Relaxed point defects in Sc2Os3Al (P63/mmc)

Each is one defect in a periodic cell, named by the atoms that it adds and removes. Nearby atoms may have rearranged, and its site needn't be the most stable one. Unless it was free, the lattice is the bulk crystal's, which may come from another functional.

One Sc vacancy (Al8Os24Sc15), relaxed in r2SCAN:
47
Lattice="-5.2563 0 8.2613 -5.2563 0 -8.2613 5.2563 -9.1042 0" pbc="T T T"
Al -2.617 -4.566 -8.253
Os -1.347 -8.307 -6.175
Os -2.608 -6.123 -6.189
Os -3.99 -3.759 -6.196
Os -5.256 -1.566 -6.183
Sc 0 -6.071 -4.88
Sc -2.626 -1.514 -4.676
Al -2.629 -4.549 -4.133
Al -5.256 -0.004 -4.105
Sc -2.62 -7.58 -3.564
Sc -5.256 -3.041 -3.563
Os 0 -7.527 -2.061
Os -3.996 -5.345 -2.104
Os -1.275 -5.34 -2.067
Os 1.275 -5.34 -2.067
Os -2.634 -2.997 -2.055
Os -6.617 -0.79 -2.049
Os -3.896 -0.79 -2.049
Os -1.352 -0.777 -2.048
Sc 0 -3.036 -0.553
Sc -2.723 -7.53 -0.517
Sc 2.723 -7.53 -0.517
Sc -5.256 -3.148 -0.507
Al -5.256 -9.08 0.016
Al 0 -9.098 -0.005
Al -2.64 -4.566 0.008
Sc 0 -6.084 0.536
Sc -7.87 -1.507 0.56
Sc -2.643 -1.507 0.56
Os -3.909 -8.307 2.086
Os -1.348 -8.326 2.071
Os 1.348 -8.326 2.071
Os -2.649 -6.123 2.073
Os -6.518 -3.785 2.073
Os -3.995 -3.785 2.073
Os -1.266 -3.759 2.066
Os -5.256 -1.551 2.071
Sc 0 -6.072 3.537
Sc -2.63 -1.514 3.585
Al -2.628 -4.549 4.128
Al -5.256 -0.004 4.141
Sc -2.636 -7.58 4.697
Sc -5.256 -3.048 4.691
Os 0 -7.522 6.163
Os -1.261 -5.345 6.157
Os -2.622 -2.997 6.206
Os -3.904 -0.777 6.213

One Os vacancy (Al8Os23Sc16), relaxed in r2SCAN:
47
Lattice="-5.2563 0 8.2613 -5.2563 0 -8.2613 5.2563 -9.1042 0" pbc="T T T"
Al -2.628 -4.557 -8.25
Os -1.342 -8.334 -6.196
Os -2.628 -6.135 -6.196
Os -4.009 -3.748 -6.196
Os -5.261 -1.553 -6.196
Sc -0.024 -6.073 -4.685
Sc -2.628 -1.513 -4.684
Al 0.022 -9.094 -4.145
Al -2.628 -4.557 -4.142
Sc -2.628 -7.595 -3.57
Sc -5.258 -3.045 -3.584
Os 0 -7.533 -2.065
Os 1.284 -5.34 -2.092
Os -2.628 -2.988 -2.063
Os -6.605 -0.789 -2.069
Os -3.908 -0.789 -2.061
Os -1.349 -0.789 -2.061
Os -3.973 -5.34 -2.038
Os -1.284 -5.34 -2.038
Sc 2.628 -7.595 -0.561
Sc -2.628 -7.607 -0.543
Sc -5.255 -3.045 -0.547
Sc -0.002 -3.045 -0.547
Al -5.234 -9.094 0.014
Al -0.022 -9.094 0.014
Al -2.628 -4.558 0.038
Sc -5.28 -6.073 0.554
Sc 0.024 -6.073 0.554
Sc -7.884 -1.513 0.554
Sc -2.628 -1.501 0.55
Os 1.342 -8.334 2.065
Os -3.83 -8.23 2.065
Os -1.426 -8.23 2.065
Os -3.934 -3.808 2.065
Os -1.322 -3.808 2.065
Os -6.504 -3.748 2.065
Os -5.252 -1.553 2.065
Sc 0.024 -6.073 3.576
Sc -2.628 -1.501 3.581
Al -0.022 -9.094 4.116
Al -2.628 -4.558 4.093
Sc -2.628 -7.607 4.674
Sc -5.255 -3.045 4.678
Os 0 -7.533 6.196
Os -1.284 -5.34 6.169
Os -2.628 -2.988 6.194
Os -3.908 -0.789 6.192

One Al vacancy (Al7Os24Sc16), relaxed in r2SCAN:
47
Lattice="-5.2563 0 8.2613 -5.2563 0 -8.2613 5.2563 -9.1042 0" pbc="T T T"
Os -1.288 -8.356 -6.213
Os -2.614 -6.137 -6.202
Os -4 -3.744 -6.202
Os -5.256 -1.49 -6.217
Sc 0 -6.07 -4.68
Sc -2.622 -1.514 -4.682
Al -2.644 -4.552 -4.131
Al -5.256 -0.009 -4.084
Sc -2.622 -7.591 -3.579
Sc -5.256 -3.029 -3.58
Os 0 -7.54 -2.06
Os -4 -5.36 -2.06
Os -1.277 -5.329 -2.068
Os 1.277 -5.329 -2.068
Os -2.614 -2.967 -2.06
Os -6.641 -0.786 -2.053
Os -3.871 -0.786 -2.053
Os -1.288 -0.748 -2.048
Sc -2.653 -7.595 -0.553
Sc 2.653 -7.595 -0.553
Sc 0 -3.016 -0.555
Sc -5.256 -3.04 -0.546
Al -2.628 -4.552 0
Al 2.628 -4.552 0
Al -5.256 0 0
Sc 0 -6.064 0.546
Sc -5.256 -6.088 0.555
Sc -7.909 -1.509 0.553
Sc -2.603 -1.509 0.553
Os -3.968 -8.356 2.048
Os -1.385 -8.318 2.053
Os 1.385 -8.318 2.053
Os -2.643 -6.137 2.06
Os -6.533 -3.776 2.068
Os -3.98 -3.776 2.068
Os -1.257 -3.744 2.06
Os -5.256 -1.564 2.06
Sc 0 -6.075 3.58
Sc -2.634 -1.514 3.579
Al 0 -9.095 4.084
Al -2.612 -4.552 4.131
Sc -2.634 -7.591 4.682
Sc -5.256 -3.034 4.68
Os 0 -7.615 6.217
Os -1.257 -5.36 6.202
Os -2.643 -2.967 6.202
Os -3.968 -0.748 6.213
